Relaxed point defects in BaAgSmCaO5 (Pmc21)

Each is one defect in a periodic cell, named by the atoms that it adds and removes. Nearby atoms may have rearranged, and its site needn't be the most stable one. Unless it was free, the lattice is the bulk crystal's, which may come from another functional.

Ag in place of one O atom (Ag9Ba8Ca8O39Sm8, charge +2, atomic moments summing to 1 μB), loosely relaxed in r2SCAN:
72
Lattice="-5.9019 6.6582 6.6551 -5.9019 6.6582 -6.6551 -5.9019 -6.6582 6.6551" pbc="T T T"
O -7.301 6.054 -4.296
Ag -5.912 5.053 -3.327
O -4.505 4.088 -2.376
Sm -8.83 6.265 -2.354
O -7.382 4.191 -2.337
Ca -8.758 2.583 -1.44
Ca -3.028 2.771 -1.265
Ca -8.838 9.58 -1.131
O -7.392 7.191 -0.777
O -10.292 7.136 -0.738
Ag -5.934 1.641 -0.012
Ag -11.777 1.665 0.007
Ba -5.746 4.925 0.019
Ag -11.769 8.237 0.025
Ba -11.776 11.597 -0.007
Ag -9.498 4.762 0.186
O -7.423 2.627 0.864
O -10.331 9.271 0.915
O -4.509 2.513 1.012
O -10.341 2.611 1.012
Sm -8.842 0.517 1.1
Sm -2.944 0.536 1.074
Sm -8.823 7.417 1.284
O -10.215 5.754 2.198
O -7.347 -0.644 2.346
O -7.395 5.902 2.336
O -4.304 -0.764 2.375
O -10.345 -0.699 2.372
O -13.206 6.026 2.387
Ca -8.779 3.539 2.518
Ba -5.895 1.64 3.346
Ba -11.785 1.733 3.339
Ag -11.746 5 3.263
Ag -5.919 5.01 3.313
Ba -11.814 8.405 3.312
Ag -5.843 -1.64 3.44
O -8.852 1.539 3.38
O -2.981 1.647 3.362
O -8.943 8.229 3.351
O -7.465 -2.586 4.287
O -7.318 4.032 4.302
O -13.219 4.123 4.25
O -10.337 4.088 4.307
O -4.444 4.101 4.252
Sm -8.874 -0.531 4.425
Sm -14.745 6.077 4.437
Sm -8.836 6.082 4.487
O -4.303 -2.382 4.762
Ca -8.837 2.833 5.579
O -13.235 7.338 5.642
O -10.392 0.669 5.723
O -10.366 7.332 5.728
O -16.228 7.389 5.689
O -7.307 7.373 5.663
O -7.361 0.652 5.76
Ba -6.451 -1.763 6.645
O -14.751 5.072 6.607
O -8.791 5.069 6.614
O -8.987 -1.6 6.697
Ag -11.822 1.612 6.68
Ba -11.788 4.952 6.713
O -7.369 -4.135 7.638
O -13.237 2.611 7.635
O -10.35 2.589 7.56
O -7.317 2.582 7.573
Sm -8.895 0.56 7.81
Ca -8.819 3.902 8.706
Ca -14.718 3.943 8.795
Ca -8.914 -2.927 8.868
O -10.406 -0.616 9.086
O -8.869 1.619 9.898
Ba -11.789 1.769 10.029

Ag in place of one Ca atom (Ag9Ba8Ca7O40Sm8, charge +1), relaxed in r2SCAN:
72
Lattice="-5.9019 6.6582 6.6551 -5.9019 6.6582 -6.6551 -5.9019 -6.6582 6.6551" pbc="T T T"
O -7.333 6.009 -4.259
Ag -5.901 5.081 -3.279
O -8.859 8.243 -3.306
O -4.471 4.102 -2.347
O -7.371 4.164 -2.335
Sm -8.855 6.218 -2.252
Ca -8.851 2.791 -1.246
Ca -2.953 2.786 -1.209
Ca -8.855 9.527 -1.143
O -10.356 7.239 -0.863
O -7.353 7.255 -0.871
Ag -5.886 1.61 -0.021
Ba -11.825 11.586 0.037
Ba -11.781 4.914 0.066
Ba -5.922 4.917 0.065
O -8.83 4.954 0.321
O -10.293 2.521 0.812
O -7.418 2.511 0.824
O -10.359 9.215 0.944
O -4.482 2.563 0.982
Sm -8.857 0.488 1.084
Sm -2.951 0.549 1.127
Sm -8.848 7.213 1.216
Ag -8.851 3.678 1.965
O -4.47 -0.655 2.395
O -13.247 5.969 2.352
O -10.335 -0.565 2.507
O -7.372 -0.561 2.508
O -10.396 6.057 2.474
O -7.267 6.132 2.491
O -8.866 1.999 3.191
Ba -11.78 1.79 3.332
Ba -5.93 1.794 3.328
O -8.881 8.304 3.317
Ba -11.791 8.407 3.335
Ag -5.906 -1.576 3.378
Ag -11.831 5.06 3.374
Ag -5.869 5.068 3.37
O -7.341 -2.563 4.296
O -4.436 -2.488 4.329
O -13.289 4.094 4.261
O -4.434 4.083 4.275
O -7.276 4.182 4.41
Sm -14.755 6.111 4.443
Sm -8.854 6.067 4.435
O -10.452 4.179 4.451
Sm -8.853 -0.624 4.572
Ca -8.856 2.898 5.469
O -7.373 0.763 5.644
O -10.335 0.757 5.652
O -16.306 7.262 5.69
O -13.206 7.273 5.681
O -10.298 7.36 5.733
O -7.413 7.37 5.723
Ag -5.921 -5.049 6.633
O -8.846 -1.584 6.637
Ag -5.904 1.622 6.65
Ag -11.803 1.625 6.654
Ba -11.795 4.931 6.702
O -14.753 5.057 6.698
O -8.845 5.067 6.69
O -7.323 -4.099 7.641
O -13.249 2.559 7.609
O -10.369 2.561 7.623
O -7.335 2.564 7.617
Sm -8.85 0.572 7.808
Ca -8.854 -2.824 8.781
Ca -14.759 3.812 8.815
Ca -8.852 3.843 8.792
O -10.331 -0.715 9.011
O -8.858 1.599 9.977
Ba -11.812 1.756 9.993

Ba in place of one O atom (Ag8Ba9Ca8O39Sm8, charge +2), loosely relaxed in r2SCAN:
72
Lattice="-5.9019 6.6582 6.6551 -5.9019 6.6582 -6.6551 -5.9019 -6.6582 6.6551" pbc="T T T"
O -7.368 6.024 -4.293
Ag -5.941 5.05 -3.284
O -8.855 8.346 -3.315
Sm -8.854 6.37 -2.459
O -4.474 4.089 -2.364
O -7.446 4.226 -2.2
Ca -8.84 2.442 -1.591
Ca -2.961 2.8 -1.25
Ca -8.855 9.604 -1.11
O -10.253 7.077 -0.707
O -7.458 7.099 -0.708
Ag -11.77 1.661 -0.005
Ag -5.946 1.66 -0.012
Ba -5.543 4.916 0.03
Ag -11.77 8.241 0.024
Ba -11.803 11.6 0.009
Ba -8.896 4.733 0.166
O -7.453 2.651 0.913
O -10.333 9.317 0.948
Sm -2.955 0.562 1.018
O -4.482 2.534 1.01
O -10.294 2.653 0.966
Sm -8.855 0.53 1.073
Sm -8.85 7.571 1.342
O -7.328 -0.679 2.34
O -10.248 5.846 2.27
O -7.482 5.817 2.264
O -10.374 -0.687 2.355
O -4.418 -0.658 2.37
O -13.238 5.978 2.37
Ca -8.848 3.468 2.716
Ba -11.805 1.722 3.339
Ba -5.907 1.709 3.342
Ag -11.765 5.007 3.303
Ag -5.951 5.004 3.301
Ba -11.797 8.397 3.324
Ag -5.87 -1.615 3.379
O -8.844 1.481 3.381
O -8.853 8.287 3.393
O -7.367 -2.555 4.292
O -13.24 4.082 4.284
O -4.466 4.085 4.276
Sm -8.86 -0.527 4.446
O -10.346 4.061 4.353
O -7.359 4.056 4.361
Sm -14.759 6.013 4.418
O -4.377 -2.455 4.493
Sm -8.855 6.091 4.478
O -13.282 7.353 5.635
O -10.382 0.614 5.736
O -7.346 0.606 5.748
Ca -8.854 2.87 5.689
O -10.37 7.349 5.682
O -7.324 7.334 5.673
O -16.214 7.371 5.655
O -14.759 5.092 6.618
O -8.855 5.084 6.648
Ba -6.305 -1.743 6.683
O -8.873 -1.645 6.671
Ag -11.842 1.589 6.681
Ba -11.81 4.945 6.669
O -7.361 -4.123 7.634
O -10.364 2.606 7.583
O -7.346 2.608 7.589
O -13.266 2.661 7.612
Sm -8.86 0.549 7.791
Ca -8.853 3.911 8.721
Ca -14.753 4.014 8.778
Ca -8.865 -2.91 8.851
O -10.397 -0.66 9.025
O -8.857 1.56 9.836
Ba -11.802 1.747 9.995

Ba in place of one O atom (Ag8Ba9Ca8O39Sm8, charge +4), relaxed in r2SCAN:
72
Lattice="-5.9019 6.6582 6.6551 -5.9019 6.6582 -6.6551 -5.9019 -6.6582 6.6551" pbc="T T T"
O -7.359 6.019 -4.287
Ag -5.944 5.054 -3.285
O -4.483 4.1 -2.382
Sm -8.845 6.39 -2.438
O -7.433 4.238 -2.213
Ca -8.821 2.453 -1.62
Ca -2.965 2.805 -1.245
Ca -8.854 9.597 -1.114
O -10.278 7.127 -0.732
O -7.436 7.152 -0.729
Ag -11.771 1.664 -0.004
Ag -5.949 1.662 -0.017
Ba -5.556 4.923 0.025
Ag -11.769 8.241 0.03
Ba -11.799 11.601 0.008
Ba -8.934 4.708 0.166
O -7.437 2.642 0.902
O -10.357 9.295 0.949
Sm -2.957 0.555 1.029
O -4.493 2.526 0.982
O -10.324 2.635 0.985
Sm -8.855 0.521 1.077
Sm -8.841 7.547 1.359
O -7.465 5.82 2.273
O -10.28 5.866 2.269
O -10.379 -0.698 2.383
O -7.313 -0.701 2.37
O -4.433 -0.667 2.386
O -13.236 5.955 2.387
Ca -8.83 3.448 2.713
Ba -11.802 1.723 3.343
O -2.958 1.686 3.321
Ag -11.765 5.003 3.299
Ag -5.951 4.998 3.298
Ba -11.788 8.389 3.323
Ag -5.866 -1.615 3.382
O -8.835 1.473 3.39
Ba -5.897 1.704 3.351
O -8.854 8.29 3.393
O -7.351 -2.545 4.274
O -13.225 4.096 4.275
O -10.349 4.082 4.336
O -4.476 4.099 4.259
Sm -8.862 -0.529 4.45
O -7.345 4.071 4.356
Sm -14.758 6.018 4.429
O -4.399 -2.448 4.48
Sm -8.854 6.088 4.491
O -10.395 0.643 5.747
Ca -8.855 2.861 5.67
O -16.222 7.387 5.674
O -13.268 7.354 5.65
O -10.385 7.369 5.7
O -7.307 7.354 5.69
O -7.328 0.63 5.764
O -14.759 5.088 6.623
O -8.854 5.086 6.645
Ba -6.322 -1.744 6.685
O -8.878 -1.639 6.662
Ag -11.84 1.595 6.688
Ba -11.806 4.947 6.665
O -7.358 -4.136 7.609
O -13.241 2.646 7.621
O -10.368 2.577 7.569
O -7.332 2.576 7.568
Sm -8.865 0.539 7.795
Ca -8.849 3.917 8.711
Ca -8.872 -2.907 8.847
Ca -14.755 3.992 8.779
O -10.407 -0.681 9.038
O -8.854 1.547 9.831
Ba -11.801 1.742 9.999

Ba in place of one O atom (Ag8Ba9Ca8O39Sm8, charge +3, atomic moments summing to 1 μB), relaxed in r2SCAN:
72
Lattice="-5.9019 6.6582 6.6551 -5.9019 6.6582 -6.6551 -5.9019 -6.6582 6.6551" pbc="T T T"
O -7.361 6.02 -4.287
Ag -5.942 5.05 -3.284
O -8.855 8.346 -3.317
O -4.477 4.098 -2.372
Sm -8.853 6.378 -2.446
O -7.434 4.226 -2.208
Ca -8.838 2.45 -1.605
Ca -2.961 2.801 -1.25
Ca -8.855 9.608 -1.109
O -10.262 7.086 -0.71
O -7.446 7.109 -0.711
Ag -11.769 1.662 -0.007
Ag -5.947 1.66 -0.013
Ba -5.543 4.918 0.028
Ag -11.769 8.24 0.026
Ba -11.803 11.597 0.01
Ba -8.9 4.726 0.165
O -7.441 2.643 0.914
O -10.339 9.311 0.944
Sm -2.955 0.554 1.023
O -4.487 2.523 1
O -10.304 2.644 0.964
Sm -8.856 0.526 1.076
Sm -8.85 7.563 1.346
O -10.258 5.849 2.28
O -7.474 5.821 2.276
O -10.381 -0.696 2.366
O -7.322 -0.69 2.355
O -4.427 -0.659 2.377
O -13.229 5.973 2.381
Ca -8.847 3.458 2.714
Ba -11.805 1.72 3.341
Ba -5.908 1.707 3.347
Ag -11.765 5.004 3.302
Ag -5.952 5.002 3.3
Ba -11.799 8.396 3.319
Ag -5.868 -1.614 3.379
O -8.846 1.475 3.38
O -8.853 8.289 3.393
O -7.359 -2.547 4.284
O -13.237 4.091 4.271
O -10.354 4.068 4.347
O -4.47 4.096 4.264
O -7.35 4.059 4.355
Sm -14.758 6.021 4.421
O -4.389 -2.453 4.482
Sm -8.861 -0.526 4.451
Sm -8.854 6.093 4.482
O -13.275 7.361 5.639
O -10.386 0.622 5.746
Ca -8.854 2.872 5.681
O -7.318 7.348 5.682
O -16.221 7.378 5.659
O -10.379 7.362 5.689
O -7.342 0.615 5.756
O -14.758 5.095 6.618
O -8.855 5.087 6.644
Ba -6.308 -1.74 6.682
O -8.873 -1.648 6.673
Ag -11.843 1.588 6.684
Ba -11.809 4.944 6.669
O -7.354 -4.134 7.628
O -10.368 2.595 7.575
O -7.343 2.598 7.579
O -13.259 2.656 7.607
Sm -8.86 0.545 7.79
Ca -8.854 3.908 8.719
Ca -8.866 -2.911 8.849
Ca -14.754 4.004 8.778
O -10.405 -0.666 9.035
O -8.856 1.558 9.831
Ba -11.803 1.746 9.993

Ca in place of one O atom (Ag8Ba8Ca9O39Sm8, charge +2), loosely relaxed in r2SCAN:
72
Lattice="-5.9019 6.6582 6.6551 -5.9019 6.6582 -6.6551 -5.9019 -6.6582 6.6551" pbc="T T T"
O -7.437 5.831 -4.45
Ag -5.96 4.993 -3.407
O -7.389 4.105 -2.399
O -4.51 4.146 -2.391
Sm -8.906 6.06 -2.178
Ca -8.902 2.866 -1.183
Ca -3.009 2.895 -1.182
Ca -8.734 9.518 -1.192
O -10.363 7.319 -0.945
O -7.465 7.291 -0.898
Ag -5.916 1.682 0.017
Ba -5.954 4.937 -0.046
O -8.894 5.016 -0.047
Ba -11.533 11.635 -0.029
Ba -11.84 4.92 0.088
Ag -11.743 8.246 0.063
O -10.387 2.556 0.915
O -10.31 9.218 0.942
O -7.375 2.526 1.025
O -4.479 2.599 0.984
Sm -8.888 0.566 1.108
Sm -3.014 0.587 1.129
Sm -8.884 7.179 1.133
Ca -8.841 3.884 2.033
O -7.287 6.043 2.341
O -4.489 -0.674 2.359
O -10.395 -0.638 2.369
O -13.428 5.91 2.443
O -7.386 -0.429 2.527
O -10.201 5.873 2.469
Ba -12.083 1.519 3.112
Ag -5.797 5.129 3.246
O -2.949 1.567 3.264
Ba -5.699 1.795 3.306
Ag -5.963 -1.534 3.372
Ba -11.81 8.312 3.379
O -8.884 8.317 3.379
Ag -11.68 4.882 3.457
O -9.164 2.004 3.654
O -4.276 4.201 4.147
O -7.164 4.224 4.224
O -4.53 -2.558 4.251
O -7.423 -2.484 4.267
Sm -8.803 6.215 4.393
Sm -14.739 6.27 4.358
Sm -8.934 -0.461 4.509
O -12.613 3.572 4.738
Ca -10.507 2.996 5.201
Ca -8.031 2.858 5.518
O -10.532 0.629 5.749
O -16.273 7.352 5.703
O -13.266 7.397 5.73
O -7.303 0.652 5.755
O -7.352 7.186 5.813
O -10.338 7.403 5.762
O -9.318 4.669 6.074
Ag -5.935 -5.028 6.611
O -8.9 -1.566 6.587
O -14.73 5.145 6.64
Ag -11.956 1.496 6.814
Ba -12.034 5.104 6.863
O -7.422 -4.107 7.53
O -10.478 2.525 7.632
O -13.341 2.546 7.702
O -7.26 2.573 7.687
Sm -8.854 0.562 7.771
Ca -8.876 -2.682 8.643
Ca -8.914 3.733 8.837
O -10.375 -0.527 8.943
Ca -14.801 3.758 8.933
O -8.878 1.673 9.984
Ba -11.833 1.799 9.998

Ca in place of one O atom (Ag8Ba8Ca9O39Sm8, charge +4), relaxed in r2SCAN:
72
Lattice="-5.9019 6.6582 6.6551 -5.9019 6.6582 -6.6551 -5.9019 -6.6582 6.6551" pbc="T T T"
O -7.321 6.067 -4.296
Ag -5.926 5.07 -3.319
O -8.899 8.324 -3.272
O -4.498 4.089 -2.404
Sm -8.8 6.336 -2.374
O -7.434 4.253 -2.298
Ca -8.743 2.53 -1.538
Ca -3.03 2.779 -1.263
Ca -8.797 9.625 -1.104
O -7.412 7.196 -0.738
O -10.269 6.877 -0.615
Ag -11.782 1.681 0.003
Ag -5.973 1.695 -0.022
Ba -5.719 4.945 0.015
Ag -11.73 8.151 0.029
Ba -11.762 11.587 -0.003
Ca -9.507 4.67 0.147
O -7.537 2.741 0.724
O -10.355 2.733 0.946
O -10.293 9.226 0.877
Sm -8.838 0.533 1.074
Sm -2.964 0.552 1.077
O -4.567 2.535 1.056
Sm -8.787 7.445 1.335
O -10.223 5.679 2.109
O -7.442 5.796 2.289
O -4.381 -0.759 2.45
O -10.344 -0.691 2.372
O -7.259 -0.714 2.378
O -13.219 5.997 2.393
Ca -8.741 3.54 2.587
O -8.79 1.506 3.315
Ba -11.777 1.751 3.332
Ag -11.731 4.996 3.258
Ag -5.924 5 3.309
Ba -11.787 8.395 3.304
Ba -5.886 1.68 3.376
O -8.929 8.21 3.394
Ag -5.855 -1.637 3.453
O -7.403 -2.55 4.272
O -7.306 4.04 4.345
O -13.188 4.137 4.282
O -10.309 4.092 4.301
O -4.433 4.122 4.264
Sm -8.897 -0.518 4.43
Sm -14.732 6.063 4.427
Sm -8.832 6.074 4.518
O -4.432 -2.437 4.687
Ca -8.831 2.839 5.608
O -13.238 7.348 5.628
O -10.39 0.702 5.69
O -7.294 7.342 5.698
O -16.202 7.415 5.711
O -7.341 0.612 5.754
O -10.373 7.368 5.771
O -14.728 5.095 6.636
O -8.83 5.085 6.649
Ba -6.502 -1.774 6.702
O -8.977 -1.621 6.672
Ag -11.816 1.621 6.686
Ba -11.777 4.957 6.681
O -7.267 2.564 7.532
O -7.404 -4.155 7.622
O -10.334 2.583 7.564
O -13.208 2.622 7.672
Sm -8.891 0.557 7.799
Ca -8.794 3.9 8.691
Ca -14.735 3.959 8.773
Ca -8.937 -2.918 8.874
O -10.415 -0.623 9.068
O -8.845 1.602 9.853
Ba -11.758 1.741 10.024

Ca in place of one O atom (Ag8Ba8Ca9O39Sm8, charge +3, atomic moments summing to 1 μB), relaxed in r2SCAN:
72
Lattice="-5.9019 6.6582 6.6551 -5.9019 6.6582 -6.6551 -5.9019 -6.6582 6.6551" pbc="T T T"
O -7.3 6.082 -4.308
Ag -5.924 5.071 -3.325
O -8.9 8.33 -3.26
O -4.514 4.081 -2.397
Sm -8.821 6.315 -2.38
O -7.428 4.254 -2.309
Ca -8.735 2.527 -1.536
Ca -3.03 2.779 -1.264
Ca -8.804 9.626 -1.102
O -7.403 7.198 -0.748
O -10.218 6.815 -0.584
Ag -11.782 1.682 0.005
Ag -5.976 1.697 -0.022
Ba -5.715 4.949 0.014
Ag -11.719 8.152 0.025
Ba -11.766 11.572 -0.003
Ca -9.481 4.665 0.16
O -7.546 2.744 0.721
O -10.248 9.256 0.878
O -10.371 2.733 0.973
Sm -8.842 0.53 1.08
Sm -2.961 0.547 1.076
O -4.577 2.535 1.07
Sm -8.792 7.455 1.32
O -10.208 5.674 2.141
O -7.3 -0.666 2.344
O -7.446 5.792 2.274
O -10.35 -0.695 2.358
O -4.334 -0.745 2.428
O -13.214 5.994 2.386
Ca -8.761 3.539 2.595
O -8.818 1.52 3.326
Ba -11.784 1.749 3.338
Ag -11.732 4.993 3.263
Ag -5.928 5.002 3.3
Ba -11.79 8.403 3.281
Ba -5.902 1.651 3.373
O -8.941 8.198 3.396
Ag -5.85 -1.64 3.453
O -7.453 -2.563 4.279
O -7.309 4.038 4.335
O -13.198 4.133 4.275
O -10.317 4.091 4.321
O -4.436 4.128 4.259
Sm -8.882 -0.524 4.419
Sm -14.735 6.065 4.423
Sm -8.836 6.076 4.512
O -4.382 -2.469 4.743
Ca -8.82 2.836 5.616
O -13.229 7.343 5.621
O -7.372 0.602 5.744
O -10.394 0.687 5.691
O -7.289 7.342 5.685
O -16.202 7.42 5.705
O -10.376 7.366 5.778
O -14.729 5.101 6.617
O -8.822 5.086 6.637
Ba -6.489 -1.77 6.671
O -8.987 -1.626 6.688
Ag -11.812 1.619 6.684
Ba -11.78 4.966 6.706
O -7.407 -4.149 7.619
O -10.334 2.587 7.562
O -7.3 2.583 7.557
O -13.199 2.626 7.669
Sm -8.876 0.56 7.789
Ca -8.804 3.904 8.692
Ca -14.716 3.968 8.778
Ca -8.93 -2.918 8.87
O -10.422 -0.609 9.067
O -8.85 1.594 9.856
Ba -11.753 1.773 10.032

Ca in place of one Ag atom (Ag7Ba8Ca9O40Sm8, charge -1), relaxed in r2SCAN:
72
Lattice="-5.9019 6.6582 6.6551 -5.9019 6.6582 -6.6551 -5.9019 -6.6582 6.6551" pbc="T T T"
O -7.336 6.01 -4.196
Ag -5.904 4.975 -3.325
O -7.353 4.054 -2.385
O -4.451 4.061 -2.382
Sm -8.854 6.118 -2.172
Ca -8.851 2.816 -1.216
Ca -2.958 2.816 -1.215
Ca -8.867 9.502 -1.172
O -10.38 7.322 -0.921
O -7.325 7.331 -0.944
Ag -5.903 1.626 0.003
Ba -5.9 4.934 0.004
O -8.827 5.053 -0.026
Ag -11.805 8.307 0.016
Ba -11.806 11.633 0.019
Ag -11.806 1.728 0.105
O -7.346 2.556 0.956
O -4.46 2.56 0.951
O -10.367 9.226 0.983
O -10.422 2.668 1.137
Sm -8.861 0.538 1.156
Sm -2.947 0.537 1.156
Sm -8.855 7.193 1.17
Ca -8.781 3.846 2.155
O -7.355 -0.701 2.369
O -4.457 -0.705 2.361
O -10.28 6.049 2.41
O -7.318 5.97 2.375
O -13.305 6.071 2.407
O -10.377 -0.648 2.456
Ca -11.805 4.579 2.937
Ag -5.905 -1.649 3.289
O -8.812 1.562 3.343
O -3.01 1.56 3.343
Ag -5.903 5.02 3.339
Ba -11.805 8.256 3.319
O -8.786 8.279 3.348
Ba -11.803 1.574 3.441
Ba -5.906 1.705 3.352
O -7.337 -2.533 4.307
O -4.469 -2.53 4.305
O -7.337 4.095 4.289
O -4.491 4.083 4.31
O -13.356 4.122 4.382
O -10.276 4.125 4.406
Sm -8.854 -0.538 4.483
Sm -14.715 6.087 4.462
Sm -8.896 6.088 4.461
Ca -8.846 2.847 5.483
O -10.387 0.665 5.717
O -7.327 0.671 5.725
O -13.252 7.337 5.724
O -10.359 7.336 5.726
O -16.256 7.449 5.787
O -7.355 7.448 5.786
Ba -5.908 -1.645 6.547
O -8.869 -1.603 6.632
Ba -11.807 4.91 6.556
Ag -11.806 1.64 6.679
O -14.854 5.114 6.705
O -8.754 5.113 6.706
O -13.239 2.597 7.615
O -10.373 2.593 7.619
O -7.343 2.57 7.634
O -7.288 -3.997 7.797
Sm -8.85 0.535 7.826
Ca -8.927 -2.824 8.823
Ca -14.754 3.823 8.797
Ca -8.859 3.823 8.797
O -10.366 -0.708 9.044
O -8.926 1.621 10.002
Ba -11.804 1.717 10.035

Sm in place of one O atom (Ag8Ba8Ca8O39Sm9, charge +1), loosely relaxed in r2SCAN:
72
Lattice="-5.9019 6.6582 6.6551 -5.9019 6.6582 -6.6551 -5.9019 -6.6582 6.6551" pbc="T T T"
O -7.298 5.963 -4.181
Ag -5.896 5.036 -3.156
O -4.482 4.015 -2.238
O -7.362 4.221 -2.095
Sm -8.971 6.176 -2.077
O -10.566 7.575 -1.318
Ca -8.856 2.748 -1.184
Ca -8.947 9.404 -1.184
Ca -3.004 2.889 -0.957
O -7.374 7.459 -0.892
Ag -11.818 1.567 0.02
Ag -5.898 1.652 0.068
Ba -5.731 4.931 0.116
O -9.434 5.534 0.242
Ba -11.614 11.722 0.283
Sm -11.383 7.49 0.743
O -7.411 2.665 0.859
O -9.956 9.164 0.949
O -10.381 2.497 1.011
O -4.468 2.618 1.005
Sm -2.927 0.472 1.205
Sm -8.838 0.564 1.207
Sm -8.462 7.279 1.284
O -12.879 6.197 2.043
Ca -8.868 3.688 2.276
O -7.289 -0.718 2.383
O -10.322 -0.764 2.476
O -4.43 -0.773 2.454
O -7.201 6.017 2.497
O -9.912 7.119 2.936
Ba -5.846 1.542 3.141
Ag -11.578 5.097 3.159
Ag -5.903 -1.742 3.341
O -8.769 1.548 3.336
O -2.921 1.557 3.276
Ba -11.94 1.808 3.4
Ag -5.847 4.991 3.431
O -14.702 8.197 3.443
Ba -11.992 8.473 3.658
O -7.42 -2.683 4.234
O -7.365 4.038 4.227
O -10.199 4.063 4.239
O -13.431 4.11 4.289
O -4.478 -2.646 4.365
Sm -8.817 -0.565 4.518
O -4.543 4.056 4.494
Sm -14.693 5.991 4.589
Sm -8.828 5.96 4.629
Ca -9.04 2.667 5.424
O -10.436 0.631 5.633
O -7.352 7.425 5.575
Ag -6.376 2.674 5.675
O -16.229 7.311 5.783
O -13.221 7.293 5.828
O -7.412 0.563 5.889
O -10.297 7.337 5.886
Ba -6.103 -2.058 6.585
Ba -11.819 4.916 6.586
O -8.899 -1.686 6.711
Ag -11.731 1.636 6.712
O -8.774 5.026 6.741
O -14.738 5.126 6.749
O -7.399 -4.187 7.615
O -10.186 2.477 7.576
Sm -8.766 0.481 7.841
O -7.069 2.487 7.855
O -12.954 2.615 7.918
Ca -8.72 3.824 8.743
Ca -14.65 3.977 8.712
Ca -8.826 -2.929 8.962
O -10.212 -0.799 9.188
Ba -11.474 1.67 10.061

Sm in place of one O atom (Ag8Ba8Ca8O39Sm9, charge +3), loosely relaxed in r2SCAN:
72
Lattice="-5.9019 6.6582 6.6551 -5.9019 6.6582 -6.6551 -5.9019 -6.6582 6.6551" pbc="T T T"
O -7.44 5.823 -4.453
Ag -5.959 4.992 -3.406
O -7.389 4.091 -2.411
O -4.507 4.144 -2.391
Sm -8.909 6.05 -2.178
Ca -8.901 2.86 -1.179
Ca -3.007 2.885 -1.171
Ca -8.757 9.511 -1.191
O -10.352 7.33 -0.956
O -7.47 7.289 -0.894
Ba -5.955 4.913 -0.052
O -8.899 5.013 -0.057
Ag -5.92 1.673 0.013
Ba -11.511 11.652 -0.022
Ba -11.837 4.91 0.079
Ag -11.727 8.223 0.082
O -10.39 2.551 0.933
O -10.3 9.223 0.93
O -7.374 2.523 1.024
O -4.475 2.592 0.965
Sm -8.9 0.57 1.105
Sm -3.024 0.582 1.126
Sm -8.898 7.181 1.122
Ca -8.828 3.91 2.007
O -7.275 6.08 2.314
O -4.498 -0.671 2.354
O -10.399 -0.614 2.387
O -13.427 5.9 2.448
O -7.395 -0.414 2.543
O -10.192 5.864 2.47
Ba -12.139 1.491 3.068
Ag -5.796 5.153 3.227
O -2.954 1.572 3.261
Ba -5.67 1.798 3.291
Ag -5.965 -1.526 3.38
Ag -11.699 4.908 3.44
Ba -11.815 8.322 3.39
O -8.893 8.32 3.383
O -9.185 2.091 3.701
O -4.287 4.21 4.143
O -4.529 -2.556 4.248
O -7.179 4.277 4.197
O -7.423 -2.483 4.274
Sm -8.788 6.244 4.37
Sm -14.752 6.277 4.352
Sm -8.923 -0.502 4.529
O -12.607 3.578 4.738
Sm -10.494 3.008 5.233
Ca -7.893 2.874 5.52
O -16.273 7.359 5.709
O -13.277 7.393 5.734
O -10.535 0.628 5.753
O -7.296 0.65 5.753
O -7.355 7.195 5.812
O -10.347 7.362 5.773
O -9.294 4.635 6.065
Ag -5.938 -5.023 6.613
O -8.895 -1.569 6.583
O -14.732 5.146 6.646
Ag -11.975 1.443 6.865
Ba -12.098 5.147 6.908
O -7.429 -4.108 7.528
O -10.482 2.528 7.621
O -13.348 2.538 7.708
O -7.246 2.557 7.705
Sm -8.833 0.556 7.779
Ca -8.889 -2.678 8.636
O -10.366 -0.524 8.922
Ca -14.81 3.747 8.947
Ca -8.898 3.718 8.867
O -8.884 1.67 9.983
Ba -11.825 1.812 10.018

Sm in place of one O atom (Ag8Ba8Ca8O39Sm9, charge +5), loosely relaxed in r2SCAN:
72
Lattice="-5.9019 6.6582 6.6551 -5.9019 6.6582 -6.6551 -5.9019 -6.6582 6.6551" pbc="T T T"
O -7.302 6.11 -4.307
Ag -5.915 5.088 -3.342
O -8.897 8.349 -3.266
O -4.492 4.09 -2.433
Sm -8.765 6.367 -2.379
O -7.439 4.273 -2.341
Ca -8.688 2.498 -1.633
Ca -3.026 2.786 -1.27
Ca -8.78 9.644 -1.101
O -7.387 7.233 -0.749
O -10.231 6.82 -0.57
Ag -11.803 1.693 0.006
Ag -6.014 1.752 -0.019
Ba -5.699 4.982 -0.008
Ag -11.704 8.135 0.038
Ba -11.744 11.597 -0.006
Sm -9.417 4.582 0.19
O -7.647 2.873 0.609
O -10.266 9.228 0.864
O -10.43 2.784 1.007
Sm -8.835 0.526 1.054
Sm -2.981 0.571 1.088
O -4.633 2.568 1.108
Sm -8.749 7.479 1.337
O -10.221 5.627 2.052
O -7.472 5.742 2.253
O -10.327 -0.665 2.372
O -7.225 -0.733 2.384
O -13.226 5.973 2.394
O -4.355 -0.768 2.487
Ca -8.689 3.518 2.69
O -8.709 1.481 3.283
Ba -11.786 1.763 3.34
Ag -11.725 4.989 3.253
Ag -5.925 4.998 3.296
Ba -11.754 8.408 3.291
Ba -5.86 1.662 3.418
O -8.955 8.18 3.407
Ag -5.837 -1.649 3.477
O -7.397 -2.557 4.27
O -10.291 4.109 4.309
O -4.425 4.149 4.268
O -13.168 4.156 4.302
Sm -8.88 -0.511 4.417
O -7.286 4.066 4.391
Sm -14.727 6.061 4.415
Sm -8.823 6.078 4.546
O -4.414 -2.436 4.775
Ca -8.824 2.856 5.646
O -13.238 7.353 5.63
O -10.363 0.744 5.671
O -7.28 7.35 5.679
O -16.185 7.462 5.727
O -7.32 0.604 5.763
O -10.395 7.414 5.813
O -14.718 5.113 6.638
Ba -6.543 -1.773 6.706
O -8.99 -1.62 6.656
Ag -11.789 1.649 6.684
Ba -11.768 4.979 6.696
O -8.834 5.109 6.659
O -7.239 2.568 7.52
O -7.449 -4.156 7.594
O -10.31 2.598 7.573
O -13.184 2.635 7.687
Sm -8.881 0.557 7.78
Ca -8.762 3.927 8.674
Ca -14.72 3.974 8.771
Ca -8.958 -2.894 8.862
O -10.423 -0.625 9.044
O -8.845 1.578 9.809
Ba -11.735 1.737 10.02
